Relaxed point defects in CdCu2SiS4 (I-42m)

Each is one defect in a periodic cell, named by the atoms that it adds and removes. Nearby atoms may have rearranged, and its site needn't be the most stable one. Unless it was free, the lattice is the bulk crystal's, which may come from another functional.

One S vacancy (Cd6Cu12S23Si6, charge +2), loosely relaxed in r2SCAN:
47
Lattice="2.7284 -8.1851 -5.1258 2.7284 8.1851 -5.1258 8.1851 -2.7284 5.1258" pbc="T T T"
Cu 5.467 -2.722 -7.675
S 6.616 -4.277 -6.472
S 9.701 -1.29 -6.458
S 4.226 4.251 -6.453
S 4.282 -1.179 -6.435
Si 10.89 -0.047 -5.181
Si 5.431 -5.472 -5.149
Cd 8.174 -2.827 -5.147
Si 5.041 -0.41 -4.659
S 6.641 -6.574 -3.767
S 4.298 -4.206 -3.832
S 9.769 -4.227 -3.776
S 6.749 -1.154 -3.772
S 12.101 -1.205 -3.827
S 9.686 1.12 -3.831
S 6.562 4.206 -3.811
S 4.247 6.648 -3.813
S 4.271 1.269 -3.741
Cu 5.856 -8.445 -2.953
Cu 2.465 -5.049 -2.985
Cu 8.236 -5.426 -2.59
Cu 5.485 -2.664 -2.598
Cu 2.754 -0.023 -2.594
Cu 10.884 2.695 -2.62
Cu 8.176 5.38 -2.641
Cu 10.932 -2.704 -2.521
Cu 8.216 0.04 -2.461
Cu 5.482 2.731 -2.443
S 9.321 -7.058 -1.407
S 7.059 -3.861 -1.402
S 9.374 3.89 -1.351
S 3.93 -1.546 -1.312
S 9.428 -1.5 -1.317
S 1.53 1.511 -1.342
S 6.988 1.525 -1.266
Cd 10.808 -5.545 -0.067
Si 2.704 -2.732 -0.026
Si 8.226 -2.692 -0.023
Cd 10.862 0.056 0.028
Si 8.197 2.737 0.026
Cd 5.432 0.008 0.069
Cd 5.831 -5.074 0.367
S 9.379 -3.937 1.301
S 6.997 -1.565 1.314
S 9.366 1.561 1.379
Cu 8.192 -0.035 2.54
Cd 8.166 -2.744 5.081

One S vacancy (Cd6Cu12S23Si6), relaxed in r2SCAN:
47
Lattice="2.7284 -8.1851 -5.1258 2.7284 8.1851 -5.1258 8.1851 -2.7284 5.1258" pbc="T T T"
Cu 5.48 -2.686 -7.643
S 6.677 -4.236 -6.432
S 9.729 -1.244 -6.426
S 4.446 -1.019 -6.44
S 4.183 4.247 -6.403
Cd 7.557 2.073 -5.366
Cd 2.807 -2.601 -5.211
Si 5.46 -5.433 -5.142
Si 5.654 0.189 -5.061
Si 5.472 5.413 -5.129
Cd 8.162 -2.713 -5.021
Cd 2.687 2.657 -5.039
S 9.647 1.237 -3.904
S 6.693 4.165 -3.904
S 6.691 -6.568 -3.79
S 4.306 -4.192 -3.815
S 9.761 -4.234 -3.753
S 12.099 -1.162 -3.809
S 4.299 6.648 -3.803
S 6.65 -1.186 -3.705
S 4.277 1.196 -3.715
Cu 5.852 -8.388 -2.896
Cu 2.488 -5.036 -2.911
Cu 2.716 -0.027 -2.576
Cu 8.235 0.01 -2.565
Cu 10.867 2.697 -2.619
Cu 8.148 5.398 -2.617
Cu 8.202 -5.364 -2.494
Cu 5.531 -2.749 -2.461
Cu 10.958 -2.709 -2.485
Cu 5.492 2.751 -2.542
S 9.397 -6.971 -1.329
S 3.901 -1.562 -1.334
S 9.351 -1.573 -1.296
S 1.547 1.535 -1.319
S 7.02 1.537 -1.282
S 9.379 3.919 -1.323
S 6.88 -4.048 -1.183
Si 8.175 -8.146 -0.017
Si 8.124 -2.792 0.002
Cd 5.455 -0.023 -0.003
Si 8.203 2.744 0.037
Cd 10.906 5.451 -0.002
S 9.372 -3.948 1.323
S 6.987 -1.551 1.343
S 9.399 1.566 1.378
Cu 8.186 -0.007 2.566

One S vacancy (Cd6Cu12S23Si6, charge -2), relaxed in r2SCAN:
47
Lattice="2.7284 -8.1851 -5.1258 2.7284 8.1851 -5.1258 8.1851 -2.7284 5.1258" pbc="T T T"
Cu 5.456 -2.743 -7.724
Cu 7.298 0.281 -6.896
S 6.719 -4.277 -6.531
S 4.167 -1.338 -6.446
S 9.644 -1.101 -6.414
S 4.306 4.316 -6.439
Si 5.73 -0.249 -5.338
Si 5.526 -5.43 -5.167
Cd 2.772 -8.112 -5.074
Cd 8.192 -2.733 -5.097
Si 10.866 0.04 -5.066
Cd 2.876 2.66 -5.128
Si 5.449 5.537 -5.04
S 4.481 1.085 -3.982
S 4.295 -4.225 -3.899
S 9.632 1.272 -3.883
S 6.627 -6.63 -3.808
S 9.756 -4.294 -3.81
S 6.669 4.3 -3.829
S 6.631 -1.371 -3.663
S 12.149 -1.124 -3.723
S 4.284 6.775 -3.676
Cu 2.898 0.035 -2.671
Cu 5.503 2.68 -2.674
Cu 8.198 -5.476 -2.574
Cu 10.962 -2.738 -2.564
Cu 8.225 -0.056 -2.627
Cu 10.877 2.692 -2.579
Cu 2.945 -5.481 -2.477
Cu 8.123 5.514 -2.532
Cu 5.458 -2.865 -2.392
S 1.621 1.529 -1.374
S 7.046 1.535 -1.368
S 9.378 -7.044 -1.323
S 3.94 -1.522 -1.298
S 9.425 -1.529 -1.302
S 9.404 3.981 -1.31
S 7.063 -3.996 -1.219
Cd 4.875 -5.577 -0.684
Cd 10.8 -5.462 0.031
Si 8.204 -2.725 0.01
Cd 5.456 0.072 0.002
Si 8.226 2.726 -0.028
S 6.988 -1.513 1.316
S 9.424 1.495 1.258
S 9.382 -3.867 1.4
Cu 8.224 -0.011 2.559

One S vacancy (Cd6Cu12S23Si6, charge -1, atomic moments summing to 0.6 μB), relaxed in r2SCAN:
47
Lattice="2.7284 -8.1851 -5.1258 2.7284 8.1851 -5.1258 8.1851 -2.7284 5.1258" pbc="T T T"
Cd 5.449 0.011 -10.2
Cu 5.481 -2.665 -7.649
S 6.699 -4.227 -6.462
S 9.734 -1.222 -6.434
S 4.346 -1.109 -6.398
S 4.219 4.277 -6.412
Cd 7.352 1.889 -6.056
Si 5.492 -5.407 -5.146
Si 10.88 0.05 -5.092
Si 5.497 5.417 -5.074
Cd 8.16 -2.687 -5.031
Si 5.567 0.103 -5.03
Cd 2.742 2.69 -5.047
S 9.591 1.258 -3.955
S 6.718 4.134 -3.944
S 6.751 -6.562 -3.847
S 4.322 -4.177 -3.838
S 9.76 -4.226 -3.767
S 12.125 -1.132 -3.758
S 4.318 6.686 -3.763
S 6.639 -1.215 -3.666
S 4.234 1.169 -3.678
Cu 5.723 -8.198 -2.726
Cu 2.698 -5.201 -2.697
Cu 8.25 0.014 -2.573
Cu 10.837 2.661 -2.631
Cu 5.503 2.752 -2.585
Cu 8.134 5.389 -2.633
Cu 8.213 -5.36 -2.487
Cu 10.96 -2.7 -2.497
Cu 2.695 -0.029 -2.495
Cu 5.532 -2.777 -2.427
S 9.379 -6.993 -1.318
S 3.914 -1.559 -1.3
S 9.385 -1.533 -1.283
S 1.536 1.561 -1.283
S 7.04 1.564 -1.301
S 9.4 3.939 -1.315
S 6.941 -4.018 -1.166
Cd 10.911 -5.379 -0.049
Si 8.159 -2.767 0.002
Cd 5.504 -0.022 -0.035
Si 8.215 2.759 0.028
S 7.001 -1.539 1.348
S 9.369 -3.928 1.363
S 9.403 1.571 1.368
Cu 8.192 0.006 2.574

One S vacancy (Cd6Cu12S23Si6, charge +1, atomic moments summing to 0.7 μB), loosely relaxed in r2SCAN:
47
Lattice="2.7284 -8.1851 -5.1258 2.7284 8.1851 -5.1258 8.1851 -2.7284 5.1258" pbc="T T T"
Cu 5.453 -2.737 -7.634
S 6.628 -4.299 -6.464
S 4.322 -1.144 -6.474
S 9.715 -1.283 -6.443
S 4.217 4.265 -6.427
Si 5.429 -5.491 -5.159
Cd 8.139 -2.809 -5.116
Cd 2.707 2.723 -5.07
Si 5.439 5.456 -5.128
Si 4.765 -0.713 -4.397
S 6.812 -1.082 -3.865
S 6.649 -6.583 -3.77
S 4.293 -4.236 -3.844
S 9.767 -4.223 -3.783
S 12.096 -1.184 -3.819
S 9.698 1.139 -3.83
S 4.332 1.293 -3.79
S 6.574 4.213 -3.786
S 4.244 6.633 -3.783
Cu 2.453 -5.025 -2.965
Cu 5.865 -8.455 -2.945
Cu 5.475 -2.562 -2.728
Cu 2.804 -0.029 -2.694
Cu 8.218 -5.395 -2.578
Cu 10.939 -2.706 -2.501
Cu 8.207 0.041 -2.476
Cu 5.492 2.704 -2.443
S 9.33 -7.035 -1.411
S 7.008 -3.826 -1.415
S 1.536 1.479 -1.351
S 3.923 -1.546 -1.292
S 9.416 -1.499 -1.323
S 7.01 1.529 -1.265
S 9.385 3.898 -1.333
Cd 10.875 -5.482 -0.156
Si 8.174 -8.211 -0.056
Si 8.211 -2.689 -0.038
Cd 5.44 0.012 0.047
Si 8.204 2.735 0.038
Cd 10.902 5.447 -0.009
Cd 5.82 -5.077 0.354
S 9.35 -3.944 1.273
S 6.994 -1.556 1.309
S 9.383 1.546 1.366
Cu 8.162 -5.482 2.513
Cu 5.46 -2.794 2.499
Cu 8.202 -0.034 2.547

One S vacancy (Cd6Cu12S23Si6, charge +2), relaxed in HSE06:
47
Lattice="2.7284 -8.1851 -5.1258 2.7284 8.1851 -5.1258 8.1851 -2.7284 5.1258" pbc="T T T"
Cu 5.472 -2.743 -7.68
S 6.622 -4.284 -6.451
S 9.68 -1.266 -6.432
S 4.285 -1.18 -6.427
S 4.246 4.238 -6.431
Si 10.886 -0.04 -5.173
Si 5.432 -5.472 -5.148
Cd 8.19 -2.848 -5.148
Si 5.08 -0.376 -4.706
S 4.303 -4.197 -3.856
S 6.636 -6.572 -3.778
S 9.772 -4.243 -3.79
S 6.739 -1.154 -3.796
S 12.095 -1.204 -3.846
S 9.684 1.138 -3.847
S 4.276 1.255 -3.769
S 6.589 4.217 -3.831
S 4.242 6.629 -3.842
Cu 5.801 -8.422 -2.918
Cu 2.509 -5.102 -2.938
Cu 8.224 -5.419 -2.582
Cu 5.475 -2.663 -2.581
Cu 2.741 -0.017 -2.593
Cu 8.169 5.398 -2.602
Cu 10.918 -2.704 -2.531
Cu 8.207 0.051 -2.455
Cu 5.49 2.736 -2.448
S 9.314 -7.055 -1.387
S 7.061 -3.842 -1.384
S 3.929 -1.531 -1.298
S 9.419 -1.505 -1.3
S 1.533 1.516 -1.328
S 9.38 3.88 -1.337
S 6.987 1.532 -1.248
Cd 10.808 -5.544 -0.073
Si 2.719 -2.733 -0.031
Si 8.223 -2.69 -0.008
Cd 10.845 0.064 0.018
Si 8.203 2.737 0.023
Cd 5.447 0.01 0.072
Cd 5.788 -5.121 0.282
S 9.389 -3.935 1.278
S 6.997 -1.571 1.314
S 9.359 1.563 1.368
Cu 8.183 -5.497 2.519
Cu 8.19 -0.034 2.55
Cd 8.167 -2.748 5.067

One S vacancy (Cd6Cu12S23Si6, charge +1, atomic moments summing to 0.6 μB), relaxed in HSE06:
47
Lattice="2.7284 -8.1851 -5.1258 2.7284 8.1851 -5.1258 8.1851 -2.7284 5.1258" pbc="T T T"
Cu 5.455 -2.755 -7.648
S 4.328 -1.146 -6.474
S 6.625 -4.303 -6.446
S 9.703 -1.267 -6.417
S 4.24 4.251 -6.412
Si 5.425 -5.488 -5.152
Cd 8.147 -2.827 -5.116
Si 4.79 -0.696 -4.428
S 4.301 -4.214 -3.868
S 6.809 -1.075 -3.891
S 6.641 -6.583 -3.782
S 9.765 -4.24 -3.8
S 12.088 -1.188 -3.833
S 9.703 1.16 -3.843
S 4.335 1.283 -3.814
S 6.598 4.223 -3.813
S 4.246 6.62 -3.814
Cu 5.815 -8.431 -2.902
Cu 2.5 -5.077 -2.929
Cu 5.474 -2.553 -2.707
Cu 2.791 -0.015 -2.687
Cu 8.208 -5.397 -2.572
Cu 8.183 5.405 -2.595
Cu 10.917 -2.713 -2.508
Cu 8.196 0.058 -2.47
Cu 5.492 2.713 -2.45
S 9.324 -7.035 -1.384
S 7.014 -3.815 -1.401
S 3.921 -1.525 -1.28
S 9.405 -1.501 -1.309
S 1.535 1.484 -1.325
S 9.388 3.888 -1.318
S 6.999 1.538 -1.247
Cd 10.885 -5.475 -0.173
Si 8.17 -8.207 -0.045
Si 2.725 -2.728 -0.014
Si 8.21 -2.693 -0.025
Cd 10.884 -0.006 0.05
Si 8.208 2.732 0.034
Cd 10.899 5.44 -0.016
Cd 5.452 0.011 0.059
Cd 5.773 -5.129 0.266
S 9.374 -3.939 1.247
S 6.999 -1.564 1.309
S 9.374 1.541 1.35
Cu 8.194 -5.477 2.526
Cu 8.197 -0.034 2.563

One S vacancy (Cd6Cu12S23Si6), relaxed in HSE06:
47
Lattice="2.7284 -8.1851 -5.1258 2.7284 8.1851 -5.1258 8.1851 -2.7284 5.1258" pbc="T T T"
Cu 5.478 -2.696 -7.633
S 6.677 -4.244 -6.4
S 9.733 -1.241 -6.418
S 4.451 -1.014 -6.426
S 4.189 4.233 -6.402
Cd 7.566 2.083 -5.33
Cd 2.815 -2.585 -5.206
Si 5.455 -5.448 -5.144
Cd 13.635 -2.731 -5.122
Si 5.661 0.191 -5.078
Si 5.456 5.412 -5.137
Cd 8.17 -2.711 -5.018
Cd 2.688 2.654 -5.041
S 9.651 1.221 -3.929
S 6.687 4.182 -3.933
S 6.694 -6.563 -3.803
S 4.318 -4.191 -3.844
S 9.776 -4.235 -3.766
S 12.084 -1.163 -3.822
S 4.293 6.635 -3.817
S 6.644 -1.175 -3.728
S 4.287 1.187 -3.745
Cu 5.835 -8.384 -2.887
Cu 2.512 -5.065 -2.906
Cu 2.722 -0.021 -2.569
Cu 8.238 0.002 -2.564
Cu 10.869 2.692 -2.623
Cu 5.48 2.76 -2.556
Cu 8.157 5.39 -2.615
Cu 8.208 -5.361 -2.494
Cu 5.519 -2.738 -2.461
Cu 10.948 -2.706 -2.47
S 9.405 -6.964 -1.303
S 3.901 -1.553 -1.297
S 9.341 -1.575 -1.261
S 1.536 1.537 -1.308
S 7.013 1.546 -1.292
S 9.385 3.908 -1.294
S 6.87 -4.051 -1.181
Si 8.181 -8.149 -0.025
Si 8.11 -2.804 -0.004
Cd 5.474 -0.015 -0.003
Si 8.191 2.734 0.029
S 9.37 -3.93 1.312
S 6.997 -1.555 1.33
S 9.396 1.578 1.359
Cu 8.181 0.003 2.566

One S vacancy (Cd6Cu12S23Si6, charge -1, atomic moments summing to 0.5 μB), relaxed in HSE06:
47
Lattice="2.7284 -8.1851 -5.1258 2.7284 8.1851 -5.1258 8.1851 -2.7284 5.1258" pbc="T T T"
Cd 5.454 0.013 -10.195
Cu 5.474 -2.668 -7.641
S 6.695 -4.229 -6.437
S 9.733 -1.219 -6.423
S 4.353 -1.094 -6.382
S 4.235 4.258 -6.409
Cd 7.376 1.919 -5.948
Si 5.49 -5.415 -5.146
Si 5.485 5.412 -5.082
Cd 8.164 -2.685 -5.033
Si 5.576 0.106 -5.032
Cd 2.747 2.69 -5.045
S 9.594 1.256 -3.988
S 6.716 4.137 -3.973
S 6.746 -6.563 -3.865
S 4.335 -4.175 -3.861
S 9.767 -4.225 -3.784
S 12.111 -1.132 -3.783
S 4.315 6.673 -3.779
S 6.621 -1.225 -3.682
S 4.243 1.167 -3.697
Cu 5.703 -8.193 -2.723
Cu 2.72 -5.229 -2.714
Cu 8.252 0.007 -2.596
Cu 10.839 2.655 -2.633
Cu 5.502 2.761 -2.59
Cu 8.137 5.378 -2.634
Cu 8.207 -5.357 -2.49
Cu 10.947 -2.694 -2.488
Cu 2.687 -0.025 -2.503
Cu 5.516 -2.784 -2.4
S 9.386 -6.988 -1.303
S 3.897 -1.551 -1.278
S 9.38 -1.523 -1.256
S 1.535 1.563 -1.275
S 7.044 1.562 -1.299
S 9.405 3.933 -1.291
S 6.945 -4.018 -1.145
Cd 10.922 -5.369 -0.05
Si 8.155 -8.136 0.018
Si 8.158 -2.764 0
Cd 5.509 -0.025 -0.039
Si 8.21 2.756 0.025
S 9.364 -3.925 1.341
S 7.004 -1.541 1.334
S 9.402 1.579 1.349
Cu 8.191 0.012 2.569

One S vacancy (Cd6Cu12S23Si6, charge -2), loosely relaxed in HSE06:
47
Lattice="2.7284 -8.1851 -5.1258 2.7284 8.1851 -5.1258 8.1851 -2.7284 5.1258" pbc="T T T"
Cu 5.467 -2.752 -7.735
Cu 7.296 0.283 -6.896
S 6.728 -4.28 -6.507
S 4.171 -1.35 -6.448
S 9.637 -1.096 -6.42
S 4.313 4.324 -6.431
Si 5.708 -0.253 -5.339
Si 5.523 -5.436 -5.176
Cd 2.772 -8.11 -5.076
Cd 8.196 -2.724 -5.095
Si 10.864 0.007 -5.066
Cd 2.89 2.655 -5.137
Si 5.442 5.538 -5.048
S 4.491 1.077 -3.986
S 4.311 -4.233 -3.912
S 9.65 1.262 -3.906
S 6.61 -6.629 -3.817
S 9.761 -4.302 -3.83
S 6.66 4.321 -3.839
S 6.608 -1.37 -3.684
S 12.153 -1.122 -3.726
S 4.294 6.773 -3.708
Cu 2.894 0.04 -2.669
Cu 5.512 2.679 -2.667
Cu 8.189 -5.473 -2.576
Cu 10.955 -2.743 -2.563
Cu 8.222 -0.06 -2.646
Cu 10.871 2.697 -2.575
Cu 2.962 -5.487 -2.464
Cu 8.133 5.521 -2.534
Cu 5.452 -2.866 -2.38
S 1.61 1.535 -1.365
S 7.055 1.527 -1.352
S 9.355 -7.046 -1.295
S 3.932 -1.52 -1.275
S 9.424 -1.521 -1.284
S 9.399 3.984 -1.282
S 7.07 -3.992 -1.201
Cd 4.895 -5.564 -0.655
Cd 10.801 -5.465 0.027
Si 8.205 -2.716 0.006
Cd 5.456 0.075 0.003
Si 8.226 2.719 -0.028
S 9.426 1.491 1.237
S 6.998 -1.506 1.298
S 9.375 -3.858 1.385
Cu 8.212 0.004 2.568
